Relaxed structures from a DFT study of an adlayer of CH3O on Rh(211)

They can include metastable forms and reference structures, such as a clean host or a free molecule. Learned potentials proposed many of the starting structures, and made any amorphous part.

A slab (C6H18O6Rh72), relaxed in rev-vdW-DF2 with the first 36 atoms held:
102
Lattice="10.4379 0 0 -2.0876 10.227 0 0 0 27.5" pbc="T T F"
Rh 9.394 0.852 6
Rh 7.307 2.557 6
Rh 5.219 4.261 6
Rh 3.131 5.966 6
Rh 1.044 7.67 6
Rh -1.044 9.375 6
Rh 3.479 0 6.778
Rh 1.392 1.704 6.778
Rh -0.696 3.409 6.778
Rh 7.654 5.114 6.778
Rh 5.567 6.818 6.778
Rh 3.479 8.523 6.778
Rh 5.915 0.852 7.556
Rh 3.827 2.557 7.556
Rh 1.74 4.261 7.556
Rh -0.348 5.966 7.556
Rh 8.002 7.67 7.556
Rh 5.915 9.375 7.556
Rh 0 0 8.334
Rh 8.35 1.704 8.334
Rh 6.263 3.409 8.334
Rh 4.175 5.114 8.334
Rh 2.088 6.818 8.334
Rh 0 8.523 8.334
Rh 2.436 0.852 9.112
Rh 0.348 2.557 9.112
Rh 8.698 4.261 9.112
Rh 6.611 5.966 9.112
Rh 4.523 7.67 9.112
Rh 2.436 9.375 9.112
Rh 6.959 0 9.89
Rh 4.871 1.704 9.89
Rh 2.783 3.409 9.89
Rh 0.696 5.114 9.89
Rh -1.392 6.818 9.89
Rh 6.959 8.523 9.89
Rh 7.291 2.537 10.633
Rh 5.201 4.239 10.649
Rh 3.115 5.947 10.633
Rh -1.057 9.358 10.634
Rh 9.38 0.83 10.65
Rh 1.025 7.652 10.65
Rh 1.379 1.689 11.404
Rh 9.731 3.392 11.399
Rh 7.641 5.099 11.4
Rh 5.556 6.802 11.4
Rh 3.464 8.508 11.399
Rh 1.379 10.212 11.404
Rh 5.918 0.856 12.226
Rh 1.743 4.265 12.226
Rh 8.011 7.681 12.213
Rh 3.832 2.563 12.267
Rh -0.337 5.969 12.252
Rh 5.916 9.386 12.252
Rh 0.01 -0.001 13.007
Rh 8.355 1.716 12.995
Rh 6.277 3.413 12.995
Rh 4.177 5.128 12.995
Rh 2.098 6.825 12.995
Rh -0.002 8.532 13.007
Rh 2.413 0.825 13.691
Rh 0.331 2.536 13.677
Rh 8.682 4.228 13.682
Rh 6.594 5.945 13.655
Rh 4.493 7.647 13.682
Rh 2.419 9.354 13.677
Rh 6.959 0.014 14.533
Rh 4.911 1.697 14.528
Rh 2.768 3.446 14.528
Rh 0.71 5.117 14.533
Rh 9.015 6.836 14.516
Rh 6.983 8.495 14.516
H 9.71 1.194 15.671
H 1.311 8.052 15.67
H 5.501 4.609 15.756
O 4.175 2.982 15.938
O 0 6.438 15.95
O 7.591 7.166 15.987
O 6.308 9.81 15.95
O 5.97 0.899 16.105
O 1.775 4.325 16.104
C 9.132 0.68 16.466
C 4.996 3.987 16.521
C 0.929 7.38 16.465
H 0.471 2.765 16.627
H 2.614 9.537 16.625
H 8.426 1.401 16.916
H 1.779 6.832 16.908
C 5.313 0.105 17.082
C 1.129 3.524 17.083
H 5.76 3.49 17.144
H 4.357 4.635 17.147
H 9.83 0.314 17.241
H 0.432 7.985 17.245
C 7.946 7.599 17.293
H 8.644 8.453 17.273
H 4.662 0.761 17.686
H 1.902 3.017 17.687
H 0.525 4.183 17.731
H 3.992 9.872 17.73
H 8.422 6.758 17.821
H 7.026 7.9 17.821

A slab (C8H24O8Rh72), relaxed in rev-vdW-DF2 with the first 36 atoms held:
112
Lattice="10.4379 0 0 -2.0876 10.227 0 0 0 27.5" pbc="T T F"
Rh 9.394 0.852 6
Rh 7.307 2.557 6
Rh 5.219 4.261 6
Rh 3.131 5.966 6
Rh 1.044 7.67 6
Rh -1.044 9.375 6
Rh 3.479 0 6.778
Rh 1.392 1.704 6.778
Rh -0.696 3.409 6.778
Rh 7.654 5.114 6.778
Rh 5.567 6.818 6.778
Rh 3.479 8.523 6.778
Rh 5.915 0.852 7.556
Rh 3.827 2.557 7.556
Rh 1.74 4.261 7.556
Rh -0.348 5.966 7.556
Rh 8.002 7.67 7.556
Rh 5.915 9.375 7.556
Rh 0 0 8.334
Rh 8.35 1.704 8.334
Rh 6.263 3.409 8.334
Rh 4.175 5.114 8.334
Rh 2.088 6.818 8.334
Rh 0 8.523 8.334
Rh 2.436 0.852 9.112
Rh 0.348 2.557 9.112
Rh 8.698 4.261 9.112
Rh 6.611 5.966 9.112
Rh 4.523 7.67 9.112
Rh 2.436 9.375 9.112
Rh 6.959 0 9.89
Rh 4.871 1.704 9.89
Rh 2.783 3.409 9.89
Rh 0.696 5.114 9.89
Rh -1.392 6.818 9.89
Rh 6.959 8.523 9.89
Rh 9.382 0.83 10.647
Rh 7.293 2.538 10.629
Rh 5.213 4.245 10.644
Rh 3.119 5.954 10.63
Rh 1.03 7.663 10.649
Rh -1.059 9.365 10.638
Rh 3.443 0.003 11.439
Rh 9.736 3.393 11.394
Rh 7.662 5.082 11.44
Rh 5.561 6.8 11.396
Rh 3.465 8.515 11.395
Rh 1.371 1.701 11.482
Rh 5.913 0.855 12.204
Rh 1.744 4.262 12.226
Rh 8.012 7.674 12.211
Rh 3.83 2.562 12.26
Rh -0.337 5.98 12.256
Rh 5.921 9.376 12.268
Rh 8.336 1.701 12.961
Rh 6.27 3.406 12.992
Rh 4.187 5.131 12.983
Rh 2.105 6.822 12.999
Rh 0 8.533 12.994
Rh -2.087 10.226 12.991
Rh 0.294 2.531 13.726
Rh 8.667 4.239 13.706
Rh 6.59 5.952 13.663
Rh 4.494 7.626 13.683
Rh 2.441 9.334 13.662
Rh 2.412 0.832 13.779
Rh 4.959 1.673 14.514
Rh 2.864 3.525 14.532
Rh 0.823 5.236 14.542
Rh 9.017 6.883 14.526
Rh 6.945 8.477 14.533
Rh 4.848 10.215 14.526
O 9.632 3.427 15.365
O 2.326 0.651 15.741
H 5.737 4.333 15.754
H 1.041 8.232 15.825
O 6.477 10.058 15.77
O 4.208 2.922 15.946
O 2.11 4.674 16.05
O -0.027 6.428 15.961
O 5.879 0.756 16.132
H 0.289 0.92 16.121
H 8.039 2.276 16.078
O 7.918 7.579 16.14
H -1.221 9.474 16.251
C 1.151 0.299 16.423
C 8.84 2.94 16.441
C 5.089 3.871 16.523
H 6.703 5.91 16.497
C 0.76 7.453 16.558
H 3.092 9.118 16.779
H 1.225 2.992 16.943
H 4.036 0.264 16.955
H 8.392 3.799 16.969
H 4.497 4.665 17.011
C 7.385 6.601 17.017
H 1.678 6.997 16.968
C 3.007 10.191 17.025
H 9.48 2.384 17.148
C 1.602 3.993 17.195
C 6.264 9.794 17.151
H 5.719 3.351 17.267
H 5.56 8.961 17.315
H 0.171 7.913 17.37
H 1.332 0.443 17.511
H 8.222 6.028 17.453
H 7.942 0.475 17.622
H 0.787 4.593 17.633
H 7.233 9.543 17.611
H 6.836 7.105 17.833
H 2.421 3.891 17.926
H 5.468 0.132 18.051

A slab (C8H24O8Rh72), relaxed in rev-vdW-DF2 with the first 36 atoms held:
112
Lattice="10.4379 0 0 -2.0876 10.227 0 0 0 27.5" pbc="T T F"
Rh 9.394 0.852 6
Rh 7.307 2.557 6
Rh 5.219 4.261 6
Rh 3.131 5.966 6
Rh 1.044 7.67 6
Rh -1.044 9.375 6
Rh 3.479 0 6.778
Rh 1.392 1.704 6.778
Rh -0.696 3.409 6.778
Rh 7.654 5.114 6.778
Rh 5.567 6.818 6.778
Rh 3.479 8.523 6.778
Rh 5.915 0.852 7.556
Rh 3.827 2.557 7.556
Rh 1.74 4.261 7.556
Rh -0.348 5.966 7.556
Rh 8.002 7.67 7.556
Rh 5.915 9.375 7.556
Rh 0 0 8.334
Rh 8.35 1.704 8.334
Rh 6.263 3.409 8.334
Rh 4.175 5.114 8.334
Rh 2.088 6.818 8.334
Rh 0 8.523 8.334
Rh 2.436 0.852 9.112
Rh 0.348 2.557 9.112
Rh 8.698 4.261 9.112
Rh 6.611 5.966 9.112
Rh 4.523 7.67 9.112
Rh 2.436 9.375 9.112
Rh 6.959 0 9.89
Rh 4.871 1.704 9.89
Rh 2.783 3.409 9.89
Rh 0.696 5.114 9.89
Rh -1.392 6.818 9.89
Rh 6.959 8.523 9.89
Rh 9.375 0.829 10.642
Rh 7.297 2.537 10.632
Rh 5.214 4.248 10.643
Rh 3.122 5.954 10.633
Rh 1.032 7.662 10.644
Rh -1.061 9.362 10.631
Rh 3.443 0.006 11.437
Rh 1.36 1.709 11.444
Rh -0.685 3.379 11.445
Rh 7.668 5.079 11.438
Rh 5.563 6.803 11.396
Rh 3.466 8.516 11.396
Rh 5.914 0.861 12.208
Rh 1.74 4.261 12.24
Rh 8.011 7.671 12.208
Rh 3.84 2.572 12.255
Rh -0.336 5.981 12.255
Rh 5.912 9.372 12.266
Rh 8.328 1.696 12.966
Rh 6.269 3.413 12.993
Rh 4.185 5.136 12.991
Rh 2.107 6.831 12.993
Rh 0.003 8.529 12.993
Rh 8.346 10.203 12.964
Rh 2.437 0.816 13.701
Rh 8.661 4.255 13.702
Rh 6.593 5.949 13.663
Rh 4.49 7.63 13.685
Rh 2.423 9.354 13.663
Rh 0.276 2.463 13.825
Rh 4.947 1.68 14.524
Rh 9.006 6.889 14.524
Rh 6.942 8.495 14.528
Rh 4.848 10.207 14.528
Rh 2.913 3.583 14.552
Rh 0.839 5.271 14.552
O 1.516 1.528 15.392
O 9.567 3.506 15.387
H 5.81 4.272 15.803
H 0.95 8.245 15.803
O 6.505 10.099 15.758
O 4.219 2.928 15.979
O 2.184 4.806 16.034
O -0.063 6.424 15.977
H -1.428 9.96 16.045
O 5.892 0.782 16.14
H 8.008 2.294 16.076
O 7.934 7.632 16.14
C 1.175 0.625 16.433
C 8.771 2.996 16.447
H 6.669 6.004 16.514
H 2.477 9.433 16.522
C 5.132 3.845 16.565
C 0.658 7.498 16.565
C 5.048 0.06 17.024
H 2.099 0.317 16.953
H 1.089 3.292 16.985
H 8.275 3.84 16.956
H 4.566 4.667 17.038
C 7.394 6.66 17.022
H 1.571 7.101 17.043
C 6.282 9.827 17.135
H 0.518 1.132 17.161
H 9.417 2.478 17.177
C 1.68 4.188 17.216
H 5.728 3.306 17.323
H 0.01 7.979 17.319
H 5.586 8.985 17.286
H 4.271 0.745 17.408
H 8.222 6.049 17.424
H 7.946 0.501 17.608
H 7.247 9.581 17.607
H 1.045 4.914 17.75
H 2.534 3.904 17.853
H 6.891 7.172 17.861
H 3.559 9.916 17.874

A slab (C8H24O8Rh72), relaxed in rev-vdW-DF2 with the first 36 atoms held:
112
Lattice="10.4379 0 0 -2.0876 10.227 0 0 0 27.5" pbc="T T F"
Rh 9.394 0.852 6
Rh 7.307 2.557 6
Rh 5.219 4.261 6
Rh 3.131 5.966 6
Rh 1.044 7.67 6
Rh -1.044 9.375 6
Rh 3.479 0 6.778
Rh 1.392 1.704 6.778
Rh -0.696 3.409 6.778
Rh 7.654 5.114 6.778
Rh 5.567 6.818 6.778
Rh 3.479 8.523 6.778
Rh 5.915 0.852 7.556
Rh 3.827 2.557 7.556
Rh 1.74 4.261 7.556
Rh -0.348 5.966 7.556
Rh 8.002 7.67 7.556
Rh 5.915 9.375 7.556
Rh 0 0 8.334
Rh 8.35 1.704 8.334
Rh 6.263 3.409 8.334
Rh 4.175 5.114 8.334
Rh 2.088 6.818 8.334
Rh 0 8.523 8.334
Rh 2.436 0.852 9.112
Rh 0.348 2.557 9.112
Rh 8.698 4.261 9.112
Rh 6.611 5.966 9.112
Rh 4.523 7.67 9.112
Rh 2.436 9.375 9.112
Rh 6.959 0 9.89
Rh 4.871 1.704 9.89
Rh 2.783 3.409 9.89
Rh 0.696 5.114 9.89
Rh -1.392 6.818 9.89
Rh 6.959 8.523 9.89
Rh 9.383 0.84 10.645
Rh 7.291 2.545 10.643
Rh 3.123 5.944 10.635
Rh 1.042 7.653 10.64
Rh -1.056 9.361 10.634
Rh 5.21 4.238 10.651
Rh 1.378 1.698 11.402
Rh 9.716 3.406 11.415
Rh 5.563 6.797 11.398
Rh 3.492 8.491 11.438
Rh 1.386 10.208 11.397
Rh 7.634 5.107 11.484
Rh 5.918 0.864 12.236
Rh 1.745 4.261 12.232
Rh -0.347 5.968 12.243
Rh 8.009 7.673 12.236
Rh 5.922 9.387 12.241
Rh 3.832 2.556 12.258
Rh 8.361 1.709 12.985
Rh 6.272 3.407 13.018
Rh 4.17 5.101 12.989
Rh 2.104 6.82 12.99
Rh 0.015 8.539 12.976
Rh -2.077 10.221 13.007
Rh 2.407 0.805 13.675
Rh 0.332 2.509 13.666
Rh 6.584 5.919 13.735
Rh 4.498 7.646 13.696
Rh 2.416 9.339 13.669
Rh 8.698 4.24 13.755
Rh 6.969 0.058 14.522
Rh 4.85 1.664 14.532
Rh 2.76 3.386 14.535
Rh 0.77 5.164 14.518
Rh -1.291 6.931 14.533
Rh 7.06 8.641 14.547
O 5.516 6.933 15.37
O 8.96 3.754 15.658
H 1.553 7.822 15.749
H 9.311 1.408 15.915
O 0.037 6.394 15.992
O 8.424 8.152 16.013
O 6.22 9.789 16.005
O 5.946 0.891 16.1
O 3.817 2.538 16.081
O 1.853 4.392 16.086
H 5.173 4.114 16.295
H 7.244 2.828 16.385
H 3.84 6.179 16.356
H 7.243 4.613 16.469
C 0.91 7.376 16.533
C 9.093 0.584 16.615
C 7.881 3.713 16.552
C 4.769 6.736 16.564
H 2.77 9.384 16.563
H 0.565 2.833 16.665
C 4.563 3.432 16.902
C 5.307 0.041 17.044
H 10.045 0.145 16.959
H 7.526 6.542 17.02
H 4.523 7.72 16.995
H 0.313 8.182 16.993
C 1.16 3.654 17.091
C 7.964 7.532 17.209
H 5.373 6.174 17.297
H 1.546 6.891 17.294
H 8.528 0.98 17.477
H 3.864 4.022 17.515
H 4.509 0.607 17.555
H 5.224 2.842 17.558
H 8.284 3.673 17.586
H 0.479 4.346 17.615
H 7.204 8.179 17.678
H 1.899 3.244 17.799
H 3.973 9.939 17.781
H 8.82 7.415 17.894

A slab (C8H24O8Rh72), relaxed in rev-vdW-DF2 with the first 36 atoms held:
112
Lattice="10.4379 0 0 -2.0876 10.227 0 0 0 27.5" pbc="T T F"
Rh 9.394 0.852 6
Rh 7.307 2.557 6
Rh 5.219 4.261 6
Rh 3.131 5.966 6
Rh 1.044 7.67 6
Rh -1.044 9.375 6
Rh 3.479 0 6.778
Rh 1.392 1.704 6.778
Rh -0.696 3.409 6.778
Rh 7.654 5.114 6.778
Rh 5.567 6.818 6.778
Rh 3.479 8.523 6.778
Rh 5.915 0.852 7.556
Rh 3.827 2.557 7.556
Rh 1.74 4.261 7.556
Rh -0.348 5.966 7.556
Rh 8.002 7.67 7.556
Rh 5.915 9.375 7.556
Rh 0 0 8.334
Rh 8.35 1.704 8.334
Rh 6.263 3.409 8.334
Rh 4.175 5.114 8.334
Rh 2.088 6.818 8.334
Rh 0 8.523 8.334
Rh 2.436 0.852 9.112
Rh 0.348 2.557 9.112
Rh 8.698 4.261 9.112
Rh 6.611 5.966 9.112
Rh 4.523 7.67 9.112
Rh 2.436 9.375 9.112
Rh 6.959 0 9.89
Rh 4.871 1.704 9.89
Rh 2.783 3.409 9.89
Rh 0.696 5.114 9.89
Rh -1.392 6.818 9.89
Rh 6.959 8.523 9.89
Rh 9.383 0.84 10.643
Rh 7.291 2.547 10.64
Rh 5.21 4.24 10.65
Rh 3.121 5.944 10.634
Rh 1.04 7.652 10.642
Rh -1.055 9.36 10.633
Rh 1.379 1.696 11.399
Rh 9.721 3.405 11.412
Rh 5.562 6.797 11.398
Rh 3.492 8.491 11.437
Rh 1.385 10.206 11.397
Rh 7.637 5.103 11.493
Rh 5.92 0.863 12.228
Rh 1.745 4.26 12.226
Rh 8.009 7.672 12.235
Rh 5.923 9.387 12.24
Rh 3.832 2.554 12.259
Rh -0.356 5.951 12.265
Rh 8.364 1.713 12.973
Rh 6.262 3.406 13.009
Rh 4.164 5.105 12.985
Rh 2.1 6.823 12.988
Rh 0.013 8.535 12.977
Rh -2.076 10.223 13.001
Rh 2.408 0.805 13.675
Rh 0.336 2.511 13.664
Rh 6.571 5.925 13.737
Rh 4.498 7.651 13.696
Rh 2.413 9.34 13.668
Rh 8.678 4.26 13.783
Rh 6.966 0.065 14.519
Rh 4.865 1.658 14.524
Rh 2.758 3.392 14.53
Rh 0.773 5.131 14.516
Rh -1.311 6.932 14.54
Rh 7.069 8.649 14.55
O 5.507 6.941 15.377
O 8.582 3.486 15.602
H 9.516 1.306 15.789
H 1.567 7.774 15.757
O 0.029 6.366 15.983
O 8.445 8.196 16.013
O 6.232 9.821 15.988
O 5.959 0.903 16.098
O 3.867 2.578 16.054
O 1.823 4.339 16.101
H 5.222 4.161 16.206
H 3.821 6.18 16.344
H 7.22 4.804 16.468
C 0.915 7.332 16.535
C 9.09 0.646 16.562
H 0.229 3.082 16.64
C 4.74 6.749 16.56
H 2.726 9.431 16.561
C 8.127 4.218 16.708
C 4.653 3.466 16.841
C 5.314 0.06 17.044
H 4.477 7.735 16.977
H 0.328 8.144 16.998
C 1.132 3.548 17.067
H 8.896 4.913 17.089
H 7.372 6.757 17.1
H 9.909 0.207 17.156
H 8.424 1.242 17.208
C 7.973 7.662 17.245
H 5.336 6.2 17.311
H 1.542 6.832 17.294
H 1.813 2.763 17.439
H 5.362 2.874 17.442
H 7.863 3.502 17.515
H 3.981 4.036 17.505
H 4.557 0.648 17.591
H 7.353 8.42 17.75
H 3.988 9.915 17.752
H 0.837 4.209 17.901
H 8.842 7.419 17.879

A slab (C9H27O9Rh72), relaxed in rev-vdW-DF2 with the first 36 atoms held:
117
Lattice="10.4379 0 0 -2.0876 10.227 0 0 0 27.5" pbc="T T F"
Rh 9.394 0.852 6
Rh 7.307 2.557 6
Rh 5.219 4.261 6
Rh 3.131 5.966 6
Rh 1.044 7.67 6
Rh -1.044 9.375 6
Rh 3.479 0 6.778
Rh 1.392 1.704 6.778
Rh -0.696 3.409 6.778
Rh 7.654 5.114 6.778
Rh 5.567 6.818 6.778
Rh 3.479 8.523 6.778
Rh 5.915 0.852 7.556
Rh 3.827 2.557 7.556
Rh 1.74 4.261 7.556
Rh -0.348 5.966 7.556
Rh 8.002 7.67 7.556
Rh 5.915 9.375 7.556
Rh 0 0 8.334
Rh 8.35 1.704 8.334
Rh 6.263 3.409 8.334
Rh 4.175 5.114 8.334
Rh 2.088 6.818 8.334
Rh 0 8.523 8.334
Rh 2.436 0.852 9.112
Rh 0.348 2.557 9.112
Rh 8.698 4.261 9.112
Rh 6.611 5.966 9.112
Rh 4.523 7.67 9.112
Rh 2.436 9.375 9.112
Rh 6.959 0 9.89
Rh 4.871 1.704 9.89
Rh 2.783 3.409 9.89
Rh 0.696 5.114 9.89
Rh -1.392 6.818 9.89
Rh 6.959 8.523 9.89
Rh 9.391 0.839 10.647
Rh 7.298 2.546 10.64
Rh 5.218 4.241 10.646
Rh 3.124 5.945 10.629
Rh 1.04 7.652 10.641
Rh -1.054 9.362 10.637
Rh 1.393 1.685 11.447
Rh 9.73 3.397 11.408
Rh 5.565 6.795 11.395
Rh 3.487 8.497 11.443
Rh 1.385 10.207 11.398
Rh 7.642 5.101 11.494
Rh 5.923 0.863 12.224
Rh 1.746 4.261 12.228
Rh 8.006 7.673 12.24
Rh 5.926 9.386 12.24
Rh 3.816 2.536 12.258
Rh -0.355 5.954 12.261
Rh 8.363 1.707 12.979
Rh 6.273 3.402 13.004
Rh 4.175 5.099 12.968
Rh 2.108 6.816 12.984
Rh 0.018 8.52 12.952
Rh -2.083 10.223 13.006
Rh 0.336 2.525 13.68
Rh 6.576 5.912 13.736
Rh 4.507 7.635 13.691
Rh 2.433 9.328 13.662
Rh 2.419 0.811 13.751
Rh 8.694 4.247 13.775
Rh 6.95 0.034 14.522
Rh 4.907 1.709 14.51
Rh 2.796 3.449 14.529
Rh 0.78 5.17 14.519
Rh -1.322 6.934 14.539
Rh 7.05 8.643 14.556
O 5.446 6.907 15.381
O 0.381 10.171 15.532
O 8.85 3.383 15.568
H 1.458 7.848 15.826
O 3.992 2.72 16.027
O -0.003 6.348 15.995
O 8.369 8.116 16.04
O 6.083 9.66 16.045
O 5.979 0.944 16.086
H 5.324 4.329 16.104
O 1.966 4.528 16.075
H 9.153 1.289 16.152
H 3.745 6.171 16.343
H 0.99 1.147 16.363
C 4.633 6.792 16.542
C 1.868 0.544 16.649
H 7.381 4.439 16.593
C 0.875 7.302 16.587
H 2.471 9.727 16.645
C 8.385 4.007 16.741
C 8.807 0.465 16.795
C 4.829 3.6 16.765
H 0.534 3.211 16.863
H 4.318 7.8 16.856
H 7.341 6.538 16.965
C 5.328 0.16 17.077
H 9.06 4.811 17.081
H 2.577 1.199 17.185
C 1.338 3.892 17.182
C 7.867 7.471 17.206
H 0.276 8.029 17.157
H 9.656 0.028 17.342
H 5.6 3.001 17.276
H 1.564 6.767 17.262
H -0.567 9.972 17.334
H 5.218 6.34 17.363
H 8.073 0.864 17.516
H 8.312 3.241 17.539
H 4.215 4.133 17.51
H 4.001 9.788 17.607
H 2.096 3.326 17.747
H 7.167 8.15 17.72
H 4.843 0.843 17.797
H 0.907 4.672 17.833
H 8.716 7.246 17.873

A slab (C9H27O9Rh72), relaxed in rev-vdW-DF2 with the first 36 atoms held:
117
Lattice="10.4379 0 0 -2.0876 10.227 0 0 0 27.5" pbc="T T F"
Rh 9.394 0.852 6
Rh 7.307 2.557 6
Rh 5.219 4.261 6
Rh 3.131 5.966 6
Rh 1.044 7.67 6
Rh -1.044 9.375 6
Rh 3.479 0 6.778
Rh 1.392 1.704 6.778
Rh -0.696 3.409 6.778
Rh 7.654 5.114 6.778
Rh 5.567 6.818 6.778
Rh 3.479 8.523 6.778
Rh 5.915 0.852 7.556
Rh 3.827 2.557 7.556
Rh 1.74 4.261 7.556
Rh -0.348 5.966 7.556
Rh 8.002 7.67 7.556
Rh 5.915 9.375 7.556
Rh 0 0 8.334
Rh 8.35 1.704 8.334
Rh 6.263 3.409 8.334
Rh 4.175 5.114 8.334
Rh 2.088 6.818 8.334
Rh 0 8.523 8.334
Rh 2.436 0.852 9.112
Rh 0.348 2.557 9.112
Rh 8.698 4.261 9.112
Rh 6.611 5.966 9.112
Rh 4.523 7.67 9.112
Rh 2.436 9.375 9.112
Rh 6.959 0 9.89
Rh 4.871 1.704 9.89
Rh 2.783 3.409 9.89
Rh 0.696 5.114 9.89
Rh -1.392 6.818 9.89
Rh 6.959 8.523 9.89
Rh 9.394 0.835 10.643
Rh 7.295 2.545 10.64
Rh 5.219 4.243 10.643
Rh 3.119 5.955 10.639
Rh 1.043 7.653 10.643
Rh -1.056 9.364 10.64
Rh 9.731 3.392 11.394
Rh 5.556 6.801 11.393
Rh 1.381 10.211 11.394
Rh 1.38 1.701 11.481
Rh 7.644 5.109 11.481
Rh 3.469 8.519 11.48
Rh 5.924 0.852 12.244
Rh 3.837 2.559 12.233
Rh 1.749 4.261 12.243
Rh -0.338 5.968 12.233
Rh 8.011 7.67 12.243
Rh 5.925 9.377 12.233
Rh 8.358 1.698 12.966
Rh 6.273 3.392 13.022
Rh 4.183 5.107 12.964
Rh 2.098 6.802 13.021
Rh 0.007 8.516 12.965
Rh -2.078 10.211 13.023
Rh 2.411 0.822 13.698
Rh 0.32 2.497 13.72
Rh 8.674 4.231 13.699
Rh 6.582 5.906 13.718
Rh 4.498 7.639 13.698
Rh 2.407 9.316 13.717
Rh 7.041 0.06 14.53
Rh 4.946 1.774 14.54
Rh 2.868 3.473 14.531
Rh 0.773 5.186 14.539
Rh -1.31 6.879 14.53
Rh 7.032 8.591 14.539
O 3.317 0.132 15.408
O 9.596 3.539 15.402
O 5.405 6.946 15.405
H 9.609 1.068 16.013
O 6.25 1.195 16.045
H 5.432 4.492 16.001
O 2.084 4.617 16.042
H 1.245 7.909 16.001
O 8.334 8.009 16.046
O 4.116 2.858 16.056
O -0.062 6.268 16.055
O 6.197 9.668 16.057
H 7.87 2.949 16.406
H 3.677 6.358 16.405
H -0.504 9.78 16.405
C 2.499 0.143 16.571
C 8.787 3.537 16.572
C 4.59 6.952 16.571
C 9.124 0.376 16.722
C 4.962 3.794 16.713
C 0.773 7.212 16.713
H 2.234 1.183 16.823
H 8.526 4.574 16.836
H 4.322 7.991 16.823
H 1.048 2.993 16.872
H 7.289 6.377 16.852
H 3.109 9.799 16.859
C 5.718 0.492 17.163
H 5.754 3.24 17.244
C 1.559 3.921 17.167
C 7.805 7.299 17.16
H 1.564 6.667 17.254
H 7.817 10.049 17.268
H 8.514 0.947 17.439
H 9.35 3.098 17.415
H 4.361 4.357 17.444
H 5.151 6.524 17.42
H 0.163 7.776 17.435
H 0.969 9.941 17.423
H 5.002 1.146 17.688
H 0.837 4.573 17.686
H 7.085 7.947 17.688
H 6.545 0.231 17.844
H 8.633 7.04 17.841
H 2.389 3.675 17.851

A slab (C9H27O9Rh72), relaxed in rev-vdW-DF2 with the first 36 atoms held:
117
Lattice="10.4379 0 0 -2.0876 10.227 0 0 0 27.5" pbc="T T F"
Rh 9.394 0.852 6
Rh 7.307 2.557 6
Rh 5.219 4.261 6
Rh 3.131 5.966 6
Rh 1.044 7.67 6
Rh -1.044 9.375 6
Rh 3.479 0 6.778
Rh 1.392 1.704 6.778
Rh -0.696 3.409 6.778
Rh 7.654 5.114 6.778
Rh 5.567 6.818 6.778
Rh 3.479 8.523 6.778
Rh 5.915 0.852 7.556
Rh 3.827 2.557 7.556
Rh 1.74 4.261 7.556
Rh -0.348 5.966 7.556
Rh 8.002 7.67 7.556
Rh 5.915 9.375 7.556
Rh 0 0 8.334
Rh 8.35 1.704 8.334
Rh 6.263 3.409 8.334
Rh 4.175 5.114 8.334
Rh 2.088 6.818 8.334
Rh 0 8.523 8.334
Rh 2.436 0.852 9.112
Rh 0.348 2.557 9.112
Rh 8.698 4.261 9.112
Rh 6.611 5.966 9.112
Rh 4.523 7.67 9.112
Rh 2.436 9.375 9.112
Rh 6.959 0 9.89
Rh 4.871 1.704 9.89
Rh 2.783 3.409 9.89
Rh 0.696 5.114 9.89
Rh -1.392 6.818 9.89
Rh 6.959 8.523 9.89
Rh 9.39 0.837 10.646
Rh 7.293 2.543 10.633
Rh 5.216 4.244 10.644
Rh 3.123 5.95 10.63
Rh 1.04 7.658 10.643
Rh -1.054 9.367 10.635
Rh 9.731 3.397 11.398
Rh 5.562 6.798 11.395
Rh 3.492 8.502 11.434
Rh 1.376 10.214 11.406
Rh 1.376 1.698 11.483
Rh 7.64 5.1 11.487
Rh 5.914 0.86 12.207
Rh 1.745 4.253 12.231
Rh -0.332 5.975 12.249
Rh 8.012 7.67 12.215
Rh 3.815 2.536 12.272
Rh 5.932 9.383 12.254
Rh 8.338 1.707 12.959
Rh 6.267 3.401 13.006
Rh 4.18 5.101 12.961
Rh 2.106 6.819 12.995
Rh 0.012 8.526 12.964
Rh -2.083 10.216 12.992
Rh 0.291 2.514 13.734
Rh 8.672 4.249 13.715
Rh 6.575 5.935 13.722
Rh 4.496 7.627 13.698
Rh 2.446 9.339 13.653
Rh 2.41 0.831 13.765
Rh 6.948 0.015 14.525
Rh 4.928 1.667 14.523
Rh 2.842 3.48 14.543
Rh 0.824 5.212 14.522
Rh -1.368 6.914 14.527
Rh 7.034 8.584 14.542
O 9.615 3.419 15.367
O 5.313 6.942 15.444
O 0.15 10.187 15.531
O 6.525 10.171 15.745
H 1.361 7.954 15.815
O 4.107 2.787 16.016
H 5.509 4.352 16.035
O -0.008 6.38 15.962
O 5.896 0.78 16.137
H 7.958 2.364 16.079
O 2.073 4.637 16.058
O 8.162 7.795 16.138
H 0.59 1.003 16.268
H 3.634 6.058 16.324
C 8.802 2.971 16.442
C 4.416 6.802 16.537
C 1.56 0.578 16.591
C 0.789 7.388 16.569
H 2.221 9.701 16.57
C 5.023 3.627 16.711
H 7.147 6.044 16.708
H 3.929 7.77 16.743
H 0.961 3.154 17.033
H 8.417 3.853 16.985
C 5.065 0.1 17.067
H 2.172 1.375 17.051
H 9.409 2.364 17.136
C 7.746 6.867 17.13
H 0.124 8.082 17.106
C 6.351 9.92 17.133
H 5.797 2.986 17.166
C 1.518 4.074 17.239
H 1.488 6.906 17.275
H 5.756 9.013 17.323
H 4.981 6.493 17.436
H -0.739 10.037 17.363
H 4.479 4.164 17.505
H 7.926 0.556 17.587
H 8.647 6.446 17.608
H 7.347 9.799 17.59
H 4.537 0.856 17.675
H 0.831 4.808 17.694
H 3.606 9.712 17.735
H 2.339 3.854 17.943
H 7.15 7.394 17.894
